Relaxed point defects in SbB3O6 (C2)

Each is one defect in a periodic cell, named by the atoms that it adds and removes. Nearby atoms may have rearranged, and its site needn't be the most stable one. Unless it was free, the lattice is the bulk crystal's, which may come from another functional.

One O vacancy (B24O47Sb8, charge +2), loosely relaxed in r2SCAN:
79
Lattice="-5.4426 -5.0161 -6.1398 -5.4426 5.0161 -6.1398 8.8008 -5.0161 -6.2543" pbc="T T T"
B 0.616 -3.858 -15.464
O -0.524 -4.694 -15.196
O 1.036 -7.853 -14.286
O -2.598 -5.449 -14.299
O 0.958 -2.968 -14.304
O -6.143 -2.83 -14.266
B -1.459 -4.623 -14.235
B -5.006 -2.035 -14.168
O -1.423 -3.896 -13.085
O 2.123 -1.394 -13.126
O 2.229 -6.333 -13.024
O -4.954 -1.288 -13.033
Sb -0.182 -2.519 -12.364
Sb -3.792 -4.979 -12.318
Sb -7.288 -2.38 -12.335
Sb -0.23 -7.426 -12.245
Sb -3.86 0.05 -12.076
O 1.037 -3.89 -11.622
O -2.573 -1.358 -11.576
B 4.663 -7.102 -10.575
B 4.684 -2.019 -10.582
B 1.017 -4.624 -10.485
O 2.12 -0.472 -10.466
B 0.955 0.326 -10.545
O 2.201 -5.42 -10.351
O -1.376 -2.957 -10.402
B -2.485 -2.107 -10.431
B -6.099 0.39 -10.413
O -4.923 -0.417 -10.339
O 3.639 -7.203 -9.664
B 2.429 -6.576 -9.624
O 0.063 -4.734 -9.557
O 3.7 -2.251 -9.566
O -7.043 0.317 -9.486
O 0.111 0.401 -9.505
O -3.384 -2.115 -9.431
B -1.059 -3.875 -9.255
B 2.421 -1.271 -9.269
B -1.035 1.221 -9.253
O 4.858 -4.29 -9.079
B -4.531 -1.332 -9.136
O -2.204 -4.686 -8.954
O 1.381 -2.187 -8.987
O 1.441 -7.182 -8.929
O -5.655 -2.145 -8.854
O -2.162 0.401 -8.935
B 4.063 -3.321 -8.581
O -4.306 -5.436 -8.081
O -0.673 -2.996 -8.07
B -3.15 -4.624 -8.01
B 0.457 -2.168 -8.002
O -4.223 -0.365 -8.019
B -3.088 0.474 -7.978
B -6.72 2.897 -8.026
B -6.622 -2.049 -7.921
O 3.752 -3.169 -7.286
O -3.118 -3.898 -6.852
O 0.523 -1.461 -6.84
O -3.08 1.227 -6.842
Sb -1.844 -2.524 -6.193
Sb -5.337 0.099 -6.172
O 6.24 -4.051 -5.609
O -0.627 -3.934 -5.451
O -0.64 1.256 -5.456
O -4.133 -1.27 -5.4
O 2.974 -1.214 -5.401
O -4.304 3.725 -5.421
O 4.02 -2.93 -4.307
B 2.908 -2.042 -4.323
O 0.469 -0.376 -4.277
B -0.65 0.475 -4.333
O -3.05 -2.939 -4.232
O -2.924 2.315 -4.236
O 1.92 -2.153 -3.426
O -1.617 0.412 -3.396
B 0.788 -1.309 -3.13
B -2.65 1.329 -3.094
O -0.358 -2.135 -2.863
Sb -0.064 0.045 -0.107

One O vacancy (B24O47Sb8, charge +1, atomic moments summing to 0.5 μB), loosely relaxed in r2SCAN:
79
Lattice="-5.4426 -5.0161 -6.1398 -5.4426 5.0161 -6.1398 8.8008 -5.0161 -6.2543" pbc="T T T"
B 0.639 -3.846 -15.444
O -0.514 -4.677 -15.165
O 1.028 -7.861 -14.264
O -2.594 -5.42 -14.283
O 0.977 -2.951 -14.282
O -6.171 -2.933 -14.295
B -1.452 -4.599 -14.211
B -5.024 -2.151 -14.204
O -1.423 -3.871 -13.06
O 2.152 -1.378 -13.104
O 2.221 -6.335 -13.028
O -4.951 -1.476 -13.034
Sb -7.246 -2.408 -12.377
Sb -3.778 -4.964 -12.272
Sb -0.205 -2.49 -12.323
Sb -0.202 -7.407 -12.215
O 1.021 -3.877 -11.593
O -2.458 -1.345 -11.629
B 4.704 -2.003 -10.568
B 0.953 0.305 -10.553
B 4.64 -7.072 -10.529
B 1.016 -4.602 -10.45
B -2.487 -2.068 -10.467
O 2.13 -0.464 -10.451
O -1.368 -2.929 -10.395
B -6.081 0.345 -10.443
O 2.19 -5.397 -10.322
O -4.979 -0.475 -10.344
O 3.627 -7.162 -9.603
B 2.404 -6.547 -9.587
O 3.709 -2.23 -9.553
O 0.062 0.319 -9.553
O 0.062 -4.692 -9.516
O -3.424 -2.116 -9.514
O -7.042 0.34 -9.488
B -1.079 1.145 -9.288
B -1.061 -3.827 -9.232
B -4.592 -1.326 -9.232
B 2.434 -1.254 -9.247
O 4.85 -4.284 -9.063
O 1.366 -7.237 -9.035
O 1.398 -2.171 -8.953
O -2.198 0.341 -8.96
O -2.204 -4.641 -8.927
O -5.66 -2.2 -8.841
B 4.074 -3.301 -8.567
O -4.298 -5.412 -8.06
O -0.687 -2.934 -8.065
B -3.159 -4.57 -7.995
B 0.45 -2.124 -7.986
O -4.246 -0.392 -8.024
B -3.109 0.435 -7.992
B -6.703 2.904 -7.999
B -6.62 -2.068 -7.919
O 3.796 -3.104 -7.269
O -3.165 -3.822 -6.855
O -3.067 1.195 -6.856
O 0.513 -1.398 -6.836
Sb 1.83 -5.032 -6.423
Sb -5.479 -4.951 -6.232
Sb -5.327 0.1 -6.216
Sb -1.849 -2.518 -6.131
O 6.262 -4.041 -5.603
O -0.699 -3.963 -5.48
O -0.646 1.217 -5.456
O -4.165 -1.255 -5.365
O 2.966 -1.227 -5.384
O -4.278 3.757 -5.398
O 3.995 -2.977 -4.329
B 2.894 -2.076 -4.322
O 0.476 -0.373 -4.251
B -0.657 0.463 -4.317
O -3.072 -2.912 -4.197
O -2.916 2.316 -4.221
O 1.945 -2.135 -3.382
O -1.628 0.404 -3.385
B 0.805 -1.302 -3.099
B -2.656 1.333 -3.083
O -0.337 -2.125 -2.834

One B vacancy (B23O48Sb8, charge -3), loosely relaxed in r2SCAN:
79
Lattice="-5.4426 -5.0161 -6.1398 -5.4426 5.0161 -6.1398 8.8008 -5.0161 -6.2543" pbc="T T T"
O -4.209 -3.116 -15.437
O -1.637 -3.115 -15.435
O -0.103 -4.804 -14.814
B -5.007 -2.627 -14.487
O 0.931 -7.885 -14.381
B -1.332 -4.179 -14.446
O -2.486 -5.199 -14.316
O 1.158 -2.862 -14.182
O -4.734 -1.766 -13.463
O 2.147 -6.472 -13.08
O -1.364 -3.674 -13.068
O 2.126 -1.132 -13.067
Sb -0.202 -7.335 -12.492
Sb -3.548 -4.712 -12.526
Sb 3.146 -9.732 -12.208
Sb -0.204 -2.311 -12.248
Sb 3.252 -5.267 -11.952
O -2.551 -1.448 -11.661
O 1.026 -3.682 -11.524
O 4.323 -6.784 -11.273
B 4.59 -1.847 -10.582
O 1.886 -5.59 -10.549
B 0.995 -4.56 -10.465
B -2.526 -2.128 -10.48
O -1.335 -2.86 -10.357
O -4.92 -0.592 -10.433
O 2.087 -0.182 -10.414
B -5.931 0.328 -10.402
B 0.931 0.837 -10.286
B 4.601 -7.641 -10.247
O -0.299 0.211 -9.921
O 3.627 -1.945 -9.65
O -3.475 -2.274 -9.555
B -1.328 1.091 -9.507
O 0.165 -4.501 -9.398
B 2.521 -1.085 -9.295
O -6.684 0.402 -9.287
O 4.87 -4.504 -9.202
B -4.604 -1.424 -9.246
O -2.522 0.399 -9.198
B -0.968 -3.675 -9.118
B -7.876 1.094 -8.975
O -5.739 -2.269 -8.94
O 1.415 -1.946 -8.94
O -2.072 -4.526 -8.78
O -0.88 1.895 -8.262
O 3.136 -5.584 -8.062
O -4.259 -5.163 -8.085
B 4.041 -4.564 -8.134
O -4.283 -0.6 -8.054
B -3.273 0.321 -8.083
O -0.66 -2.704 -8.014
B -6.682 -2.132 -8.009
B 0.45 -1.845 -8.011
B -3.12 -4.398 -7.939
B -6.621 3.098 -7.933
O 4.02 -3.7 -7.063
O 0.488 -1.001 -6.946
O -3.104 1.049 -6.925
O -3.12 -3.63 -6.801
Sb 1.785 -5.267 -6.649
Sb -1.921 2.541 -6.46
Sb -1.846 -2.468 -5.881
O 6.41 -3.671 -5.523
O 2.913 -1.135 -5.527
O -0.64 1.389 -5.538
O -0.658 -3.958 -5.418
O -4.248 4.015 -5.391
O 3.883 -2.863 -4.412
B 2.86 -1.921 -4.407
B -0.641 0.618 -4.403
O 0.499 -0.146 -4.254
O -3.102 2.308 -4.328
O -2.882 -3.117 -4.079
O -1.693 0.484 -3.566
O 1.964 -1.88 -3.413
B -2.796 1.335 -3.226
B 0.841 -1.008 -3.1
O -0.283 -1.879 -2.788

One B vacancy (B23O48Sb8, charge -2, atomic moments summing to 0.8 μB), loosely relaxed in r2SCAN:
79
Lattice="-5.4426 -5.0161 -6.1398 -5.4426 5.0161 -6.1398 8.8008 -5.0161 -6.2543" pbc="T T T"
O -4.201 -3.097 -15.452
O -1.65 -3.1 -15.425
O -0.13 -4.796 -14.808
B -4.994 -2.625 -14.485
O 0.923 -7.877 -14.387
B -1.361 -4.172 -14.441
O -2.504 -5.181 -14.305
O 1.132 -2.86 -14.172
O -4.704 -1.785 -13.447
O 2.116 -6.443 -13.093
O -1.383 -3.647 -13.061
O 2.052 -1.105 -13.075
Sb -0.194 -7.353 -12.507
Sb -3.584 -4.736 -12.481
Sb 3.157 -9.734 -12.23
Sb -0.208 -2.346 -12.225
Sb 3.279 -5.281 -11.978
O -2.481 -1.403 -11.655
O 1.049 -3.672 -11.513
O 4.307 -6.806 -11.289
O 1.907 -5.571 -10.556
B 4.58 -1.858 -10.588
B -2.502 -2.111 -10.481
B 1.01 -4.551 -10.445
O -1.313 -2.854 -10.36
O -4.925 -0.589 -10.429
O 2.102 -0.167 -10.419
B -5.939 0.33 -10.395
B 0.957 0.846 -10.298
B 4.59 -7.642 -10.249
O -0.271 0.218 -9.922
O -3.47 -2.272 -9.584
O 3.632 -1.931 -9.639
B -1.314 1.093 -9.504
O 0.177 -4.503 -9.387
B 2.522 -1.073 -9.291
O -6.7 0.401 -9.283
O 4.862 -4.5 -9.215
B -4.599 -1.425 -9.248
O -2.498 0.388 -9.195
B -0.962 -3.68 -9.109
B -7.892 1.094 -8.974
O -5.729 -2.274 -8.929
O 1.41 -1.93 -8.946
O -2.074 -4.523 -8.794
O -0.864 1.894 -8.264
B 4.033 -4.552 -8.152
O 3.125 -5.568 -8.066
O -4.259 -5.175 -8.087
O -4.269 -0.608 -8.054
B -3.258 0.315 -8.084
O -0.66 -2.71 -8.014
B -6.687 -2.123 -8.016
B 0.452 -1.853 -8.009
B -3.118 -4.408 -7.944
B -6.652 3.105 -7.931
O 4.008 -3.695 -7.071
O 0.488 -1.034 -6.922
O -3.101 1.045 -6.926
O -3.117 -3.648 -6.802
Sb 1.775 -5.267 -6.637
Sb -1.918 2.532 -6.447
Sb -1.85 -2.465 -5.888
O 6.422 -3.661 -5.537
O 2.937 -1.128 -5.514
O -0.636 1.373 -5.54
O -0.657 -3.954 -5.411
O -4.277 3.971 -5.425
O 3.894 -2.866 -4.413
B 2.867 -1.928 -4.401
B -0.645 0.607 -4.402
O 0.494 -0.166 -4.26
O -3.105 2.306 -4.334
O -2.896 -3.122 -4.073
O -1.693 0.485 -3.56
O 1.956 -1.899 -3.419
B -2.798 1.336 -3.236
B 0.838 -1.026 -3.098
O -0.293 -1.882 -2.765

One Sb vacancy (B24O48Sb7, charge -3), loosely relaxed in r2SCAN:
79
Lattice="-5.4426 -5.0161 -6.1398 -5.4426 5.0161 -6.1398 8.8008 -5.0161 -6.2543" pbc="T T T"
O -0.566 -4.683 -15.238
O 0.952 -3.009 -14.439
O -6.13 -2.828 -14.294
O 1.067 -7.957 -14.217
O -2.557 -5.444 -14.202
B -1.428 -4.599 -14.202
B -5.028 -2.011 -14.2
O 2.159 -6.276 -13.103
O -1.298 -3.823 -13.105
O 1.994 -1.549 -13.086
O -4.973 -1.245 -13.068
Sb 0.064 -2.313 -12.588
Sb -0.124 -7.491 -12.285
Sb -3.763 -4.936 -12.343
Sb -7.602 -2.313 -12.1
O 1.073 -3.764 -11.67
O -2.556 -1.246 -11.613
B 4.561 -7.079 -10.586
B 1.042 -4.5 -10.526
B 4.605 -2.135 -10.529
B -2.501 -2.012 -10.481
B -6.131 0.43 -10.532
B 1.113 0.42 -10.466
O 2.187 -5.327 -10.443
O -1.397 -2.827 -10.386
O 2.164 -0.423 -10.352
O -4.965 -0.341 -10.42
O -7.131 0.294 -9.653
O 3.647 -7.087 -9.607
O 0.072 -4.585 -9.61
O 3.661 -2.158 -9.569
O 0.093 0.396 -9.554
O -3.476 -2.055 -9.541
B 2.52 -6.249 -9.294
B -1.083 -3.755 -9.296
B 2.52 -1.302 -9.292
B -8.252 1.145 -9.322
B 6.166 -3.871 -9.22
B -4.606 -1.234 -9.249
B -1.002 1.26 -9.245
O 1.389 -7.069 -9.001
O -2.179 -4.619 -8.987
O 5.04 -4.717 -8.895
O 1.418 -2.194 -8.928
O -5.733 -2.071 -8.936
O -2.159 0.432 -8.932
O -4.25 -5.439 -8.188
O 2.879 -5.357 -8.121
B -3.197 -4.597 -8.074
O -0.699 -2.893 -8.086
O -4.27 -0.313 -8.098
B 4.046 -4.586 -8.01
B -6.644 -2.068 -7.953
B 0.443 -2.075 -8.028
B -3.127 0.515 -8.014
B -6.689 2.879 -8.014
O -3.187 -3.783 -6.963
O 4.062 -3.826 -6.881
O 0.447 -1.285 -6.914
O -3.156 1.248 -6.868
Sb -1.957 -2.477 -6.254
Sb 1.679 -4.91 -6.202
Sb -5.441 0.149 -6.144
O -0.698 -3.82 -5.517
O 2.913 -1.283 -5.484
O -4.081 3.468 -5.458
O 6.55 -3.779 -5.434
O -4.239 -1.253 -5.434
O -0.789 1.194 -5.436
B 2.916 -2.075 -4.372
O -3.147 -2.934 -4.321
O 4.058 -2.893 -4.313
O 0.473 -0.426 -4.34
B -0.658 0.417 -4.34
O -3.032 2.016 -4.099
O 1.939 -2.194 -3.474
O -1.522 0.33 -3.307
B 0.838 -1.301 -3.109
O -0.304 -2.157 -2.835

One Sb vacancy (B24O48Sb7, charge -2, atomic moments summing to 0.8 μB), loosely relaxed in r2SCAN:
79
Lattice="-5.4426 -5.0161 -6.1398 -5.4426 5.0161 -6.1398 8.8008 -5.0161 -6.2543" pbc="T T T"
O -0.511 -4.68 -15.191
O 0.957 -2.965 -14.372
O 1.033 -7.948 -14.268
O -6.169 -2.832 -14.259
O -2.527 -5.444 -14.199
B -1.416 -4.592 -14.201
B -5.045 -2.023 -14.169
O 2.163 -6.327 -13.12
O -1.343 -3.79 -13.098
O 1.998 -1.51 -12.999
O -5.005 -1.257 -13.036
Sb 0.011 -2.405 -12.509
Sb -0.147 -7.474 -12.317
Sb -3.762 -4.951 -12.339
O 1.048 -3.847 -11.677
O -2.518 -1.255 -11.648
B 4.567 -7.108 -10.552
B 4.608 -2.108 -10.591
B 1.04 -4.561 -10.513
B -2.481 -2.021 -10.514
B -6.102 0.443 -10.503
B 1.106 0.466 -10.465
O 2.17 -5.394 -10.444
O -1.357 -2.829 -10.422
O -4.947 -0.351 -10.419
O 2.178 -0.35 -10.346
O 3.645 -7.124 -9.576
O 0.087 -4.597 -9.58
O -3.464 -2.087 -9.589
O 3.657 -2.115 -9.646
O -7.067 0.344 -9.581
O 0.091 0.429 -9.546
B 2.514 -6.288 -9.275
B -1.059 -3.752 -9.286
B 6.124 -3.849 -9.263
B -4.599 -1.274 -9.269
B 2.523 -1.262 -9.318
B -8.208 1.169 -9.275
B -1.026 1.262 -9.255
O 1.377 -7.101 -8.957
O 4.982 -4.674 -8.959
O -2.176 -4.586 -8.995
O 1.422 -2.158 -8.967
O -5.733 -2.106 -8.968
O -2.173 0.417 -8.962
O -4.263 -5.363 -8.194
O 2.862 -5.367 -8.125
B -3.191 -4.547 -8.074
O -0.691 -2.87 -8.107
B 0.452 -2.055 -8.055
O -4.255 -0.381 -8.099
B 4.017 -4.572 -8.037
B -6.649 -2.094 -7.987
B -3.125 0.452 -8.029
B -6.694 2.914 -7.951
O -3.16 -3.755 -6.952
O 4.047 -3.822 -6.902
O 0.458 -1.284 -6.928
O -3.136 1.164 -6.864
Sb 1.685 -4.914 -6.2
Sb -1.941 -2.459 -6.227
Sb -5.44 0.073 -6.145
Sb -2.105 2.602 -6.036
O -0.689 -3.824 -5.499
O 2.902 -1.282 -5.471
O -4.09 3.494 -5.546
O 6.519 -3.757 -5.448
O -4.243 -1.305 -5.417
O -0.742 1.223 -5.442
O -3.114 -2.928 -4.269
O 4.049 -2.872 -4.294
B 2.907 -2.056 -4.346
O 0.444 -0.429 -4.341
B -0.669 0.421 -4.339
O -3.04 2.051 -4.165
O 1.937 -2.158 -3.434
O -1.575 0.333 -3.35
B 0.837 -1.262 -3.081
O -0.299 -2.113 -2.754

One interstitial O atom (B24O49Sb8, charge -2), loosely relaxed in r2SCAN:
81
Lattice="-5.4426 -5.0161 -6.1398 -5.4426 5.0161 -6.1398 8.8008 -5.0161 -6.2543" pbc="T T T"
B 0.801 -3.653 -15.249
O -0.28 -4.557 -14.928
O -2.506 -5.207 -14.254
O 0.971 -2.583 -14.216
B -5.051 -2.186 -14.188
B -1.341 -4.428 -14.119
O 1.93 -6.256 -13.52
O 2.094 -0.927 -13.122
O -1.392 -3.642 -12.998
O -5.004 -1.536 -12.979
Sb -0.102 -7.47 -12.762
Sb -3.746 -4.786 -12.293
Sb -0.123 -2.347 -12.213
Sb -4.009 -0.131 -12.04
O 1.066 -3.824 -11.635
O -6.505 0.39 -11.577
O -2.473 -6.066 -11.549
O -2.548 -1.407 -11.542
B 4.541 -7.164 -10.557
B 4.498 -2.066 -10.621
B 1.047 0.598 -10.593
O 2.14 -5.549 -10.526
B 1.106 -4.624 -10.518
B -2.413 -2.153 -10.411
O 2.219 -0.176 -10.439
O -1.222 -2.878 -10.33
O -4.94 -0.679 -10.252
B -6.42 -0.161 -10.192
O -7.195 -1.316 -9.854
O 0.007 0.433 -9.766
O 3.597 -7.257 -9.61
O 3.678 -1.945 -9.566
O 0.24 -4.61 -9.494
B 5.889 -3.938 -9.505
O -3.326 -2.345 -9.465
B -1.125 1.262 -9.394
B 2.469 -6.393 -9.305
B 2.56 -1.075 -9.276
O -6.715 0.858 -9.248
O 4.804 -4.775 -9.127
B -0.863 -3.78 -9.141
B -4.508 -1.617 -9.149
O -2.248 0.368 -9.101
O 1.336 -7.231 -9
O 1.42 -1.909 -8.989
O -1.99 -4.619 -8.823
O -5.512 -2.521 -8.738
B -6.827 -1.979 -8.583
O 6.326 -3.009 -8.415
O 2.784 -5.506 -8.16
O -0.757 2.054 -8.169
O -4.175 -5.226 -8.064
B 3.907 -4.707 -8.115
B -3.11 0.327 -8.073
B -3.023 -4.436 -7.984
O -0.509 -2.901 -7.994
B 0.531 -1.968 -7.982
O -4.151 -0.626 -8.033
B -6.696 3.268 -7.955
O 4.058 -3.939 -6.996
O -3.124 1.089 -6.955
O -3.074 -3.624 -6.888
O 0.561 -1.214 -6.845
Sb -5.485 -0.136 -6.382
Sb -2.037 2.555 -6.181
Sb -5.364 -4.729 -6.129
Sb -1.691 -2.793 -5.789
O 6.558 -3.649 -5.593
O -4.313 -1.501 -5.495
O -0.715 1.252 -5.501
O -4.316 3.729 -5.492
B -0.707 0.485 -4.379
O -3.375 1.901 -4.446
O 3.984 -2.814 -4.332
B 2.939 -1.917 -4.345
O -3.077 -2.925 -4.153
O 0.509 -0.203 -4.238
O -1.77 0.262 -3.591
O 1.951 -1.974 -3.419
B 0.87 -1.096 -3.074
O -0.283 -1.852 -2.724

One interstitial O atom (B24O49Sb8, charge -1, atomic moments summing to 0.9 μB), loosely relaxed in r2SCAN:
81
Lattice="-5.4426 -5.0161 -6.1398 -5.4426 5.0161 -6.1398 8.8008 -5.0161 -6.2543" pbc="T T T"
B 0.718 -3.625 -15.261
O -0.329 -4.543 -14.948
O -2.522 -5.239 -14.25
O 0.933 -2.587 -14.232
B -5.03 -2.175 -14.199
B -1.378 -4.437 -14.114
O 1.986 -6.258 -13.421
O 2.101 -0.98 -13.125
O -1.417 -3.656 -12.993
O -4.99 -1.507 -13.001
Sb -0.136 -7.464 -12.674
Sb -3.757 -4.834 -12.301
Sb -0.147 -2.372 -12.21
Sb -3.92 -0.102 -12.138
O 1.057 -3.84 -11.647
O -2.532 -1.408 -11.559
O -6.463 0.519 -11.552
B 4.537 -2.04 -10.618
B 1.047 0.567 -10.582
B 4.569 -7.154 -10.547
O 2.158 -5.532 -10.521
B 1.097 -4.628 -10.526
B -2.426 -2.156 -10.421
O 2.216 -0.209 -10.44
O -1.244 -2.895 -10.336
O -4.937 -0.638 -10.283
B -6.309 -0.078 -10.252
O -7.224 -1.118 -9.723
O 0.022 0.414 -9.733
O 3.625 -7.23 -9.601
O 3.691 -1.957 -9.577
O 0.219 -4.637 -9.512
B 5.922 -3.878 -9.477
O -3.351 -2.327 -9.483
B -1.116 1.234 -9.392
B 2.487 -6.383 -9.308
B 2.561 -1.112 -9.281
B -0.89 -3.813 -9.161
B -4.516 -1.578 -9.164
O -6.747 0.792 -9.159
O 4.809 -4.702 -9.126
O -2.237 0.351 -9.095
O 1.353 -7.224 -9.01
O 1.424 -1.958 -8.994
O -2.022 -4.649 -8.856
O -5.548 -2.474 -8.783
O 6.336 -2.947 -8.368
B -6.811 -1.938 -8.447
O 2.795 -5.487 -8.154
O -0.744 2.055 -8.16
O -4.208 -5.275 -8.089
B 3.916 -4.667 -8.116
B -3.114 0.317 -8.083
B -3.057 -4.486 -8.014
O -0.528 -2.935 -8.004
B 0.528 -2.007 -7.995
O -4.171 -0.607 -8.043
B -6.714 3.238 -7.966
O 4.041 -3.922 -6.978
O -3.112 1.084 -6.961
O -3.099 -3.677 -6.913
O 0.546 -1.257 -6.856
Sb -5.458 -0.1 -6.291
Sb -1.986 2.544 -6.28
Sb -5.382 -4.751 -6.128
Sb -1.728 -2.715 -5.904
O 6.533 -3.684 -5.582
O -4.269 -1.486 -5.483
O -0.71 1.25 -5.496
O -4.29 3.743 -5.494
O 2.949 -1.112 -5.428
B 2.925 -1.96 -4.352
B -0.708 0.481 -4.37
O -3.273 1.983 -4.413
O 3.992 -2.842 -4.33
O 0.484 -0.255 -4.256
O -3.055 -2.928 -4.153
O -1.744 0.301 -3.538
O 1.937 -2.027 -3.428
B 0.849 -1.15 -3.094
O -0.313 -1.926 -2.752

One interstitial B atom (B25O48Sb8, charge +3), loosely relaxed in r2SCAN:
81
Lattice="-5.4426 -5.0161 -6.1398 -5.4426 5.0161 -6.1398 8.8008 -5.0161 -6.2543" pbc="T T T"
B 0.657 -3.881 -15.295
O -0.49 -4.644 -15.086
O 0.9 -2.808 -14.376
O 1.022 -7.923 -14.261
O -2.544 -5.448 -14.189
B -1.457 -4.565 -14.164
O -6.07 -2.928 -14.236
B -4.916 -2.137 -14.2
O -1.503 -3.766 -13.06
O 2.169 -6.392 -13.017
O -4.807 -1.473 -13.018
O 2.195 -1.509 -12.997
Sb 3.226 -4.899 -12.295
Sb -0.237 -2.411 -12.32
Sb 3.293 -0.016 -12.333
Sb -3.547 -4.952 -12.229
Sb -7.299 -2.483 -12.212
O 0.913 -3.881 -11.674
O -2.462 -1.13 -11.57
B 4.587 -7.084 -10.74
B 0.971 -4.567 -10.491
O -1.48 -2.887 -10.486
B 4.732 -2.02 -10.492
B -2.542 -1.948 -10.485
O -5.021 -0.316 -10.47
B 1.056 0.318 -10.466
O 2.136 -5.371 -10.446
O 2.219 -0.471 -10.388
B -6.22 0.347 -10.438
O 3.66 -7.18 -9.782
O 0.046 -4.564 -9.515
O 3.802 -2.109 -9.539
O -3.455 -1.947 -9.502
O 0.121 0.271 -9.493
B 2.545 -6.358 -9.365
O -7.009 0.383 -9.35
B -1.103 -3.729 -9.304
B -4.641 -1.147 -9.269
B 2.643 -1.349 -9.24
B -0.951 1.165 -9.186
O 1.411 -7.182 -9.072
O 5.033 -4.671 -9.042
O -2.224 -4.512 -8.902
O 1.574 -2.267 -8.923
O -5.738 -2.022 -8.94
O -2.031 0.231 -8.53
O 2.952 -5.51 -8.171
O -0.706 -2.679 -8.241
O -4.372 -0.142 -8.166
B 4.067 -4.642 -8.118
B 0.541 -2.073 -8.141
O -4.245 -5.407 -8.036
B -3.167 -4.537 -7.965
B -6.644 -2.049 -7.954
B -3.303 0.679 -8
B -6.683 2.917 -7.976
O 4.024 -3.884 -6.981
O 0.459 -1.171 -7.049
O -3.31 1.543 -6.965
Sb -1.593 -1.132 -6.935
O -3.185 -3.731 -6.803
Sb 1.742 -4.961 -6.374
Sb 5.314 -2.563 -6.242
O -1 0.673 -5.651
B -2.529 -3.668 -5.616
O -1.252 -4.141 -5.5
O 6.424 -4.036 -5.516
O -4.134 -1.162 -5.485
O 2.911 -1.475 -5.443
O -4.046 3.816 -5.336
O -3.146 -3.078 -4.49
B 2.911 -2.224 -4.28
O 0.522 -0.461 -4.263
B -0.668 0.246 -4.329
O 3.958 -3.148 -4.21
O -2.968 2.111 -4.215
O 1.977 -2.197 -3.319
O -1.463 0.428 -3.286
B 0.859 -1.325 -3.043
B -2.647 1.201 -3.033
O -0.304 -2.119 -2.784

One interstitial B atom (B25O48Sb8, charge +2, atomic moments summing to 0.5 μB), loosely relaxed in r2SCAN:
81
Lattice="-5.4426 -5.0161 -6.1398 -5.4426 5.0161 -6.1398 8.8008 -5.0161 -6.2543" pbc="T T T"
B 0.722 -3.875 -15.247
O -0.407 -4.66 -14.985
O 0.963 -2.772 -14.365
O 0.961 -7.936 -14.31
O -2.572 -5.318 -14.228
B -4.971 -2.214 -14.229
B -1.426 -4.519 -14.131
O 2.227 -6.518 -13.024
O -1.479 -3.725 -13.021
O -4.869 -1.568 -13.029
O 2.199 -1.405 -13.015
Sb 3.328 -5.013 -12.394
Sb 3.272 -9.962 -12.331
Sb -3.619 -4.796 -12.305
Sb -0.189 -2.41 -12.224
O 0.959 -3.91 -11.646
O -2.482 -1.298 -11.589
B 4.62 -7.149 -10.672
B 1.037 -4.611 -10.471
B 4.686 -1.989 -10.521
B 0.982 0.394 -10.528
O 2.168 -5.452 -10.45
O -1.373 -2.886 -10.377
B -2.507 -2.041 -10.441
O -5.017 -0.455 -10.441
O 2.17 -0.374 -10.419
B -6.206 0.225 -10.376
O 3.671 -7.241 -9.738
O -0.017 0.298 -9.636
O 0.145 -4.585 -9.461
O -3.468 -2.115 -9.514
O 3.766 -2.013 -9.55
B 2.533 -6.411 -9.354
B -1.109 1.212 -9.356
B 6.06 -3.812 -9.333
B -4.634 -1.312 -9.25
B 2.604 -1.243 -9.264
B -0.992 -3.745 -9.182
O -6.922 0.377 -9.249
O 1.397 -7.251 -9.067
O 4.919 -4.642 -9.072
O -2.317 0.469 -9.101
O -5.754 -2.167 -8.959
O 1.539 -2.15 -8.942
O -2.119 -4.536 -8.8
B -3.271 0.55 -8.155
O -0.704 2.031 -8.153
O 2.911 -5.561 -8.143
B 3.996 -4.65 -8.107
O -0.615 -2.771 -8.088
B 0.552 -2.034 -8.077
O -4.341 -0.35 -8.132
O -4.222 -5.3 -8.006
B -6.663 -2.151 -7.972
B -6.641 2.988 -7.98
B -3.106 -4.486 -7.911
O 3.965 -3.899 -6.963
O 0.491 -1.144 -6.991
O -3.269 1.345 -7.032
O -3.13 -3.671 -6.748
Sb -1.592 -1.253 -6.62
Sb 1.697 -5.082 -6.316
Sb 5.237 -2.507 -6.283
Sb -1.899 2.482 -6.22
O 6.411 -3.924 -5.562
B -2.482 -3.708 -5.55
O -0.975 0.736 -5.622
O 2.918 -1.237 -5.497
O -1.278 -4.334 -5.441
O -4.063 -1.246 -5.433
O -4.104 3.85 -5.364
O -3.113 -3.158 -4.398
O 4.056 -2.852 -4.336
B 2.954 -1.984 -4.342
B -0.689 0.32 -4.295
O -3.047 2.109 -4.261
O 0.539 -0.304 -4.21
O 2.052 -1.992 -3.355
O -1.58 0.382 -3.313
B 0.902 -1.197 -3.039
O -0.234 -2.044 -2.768
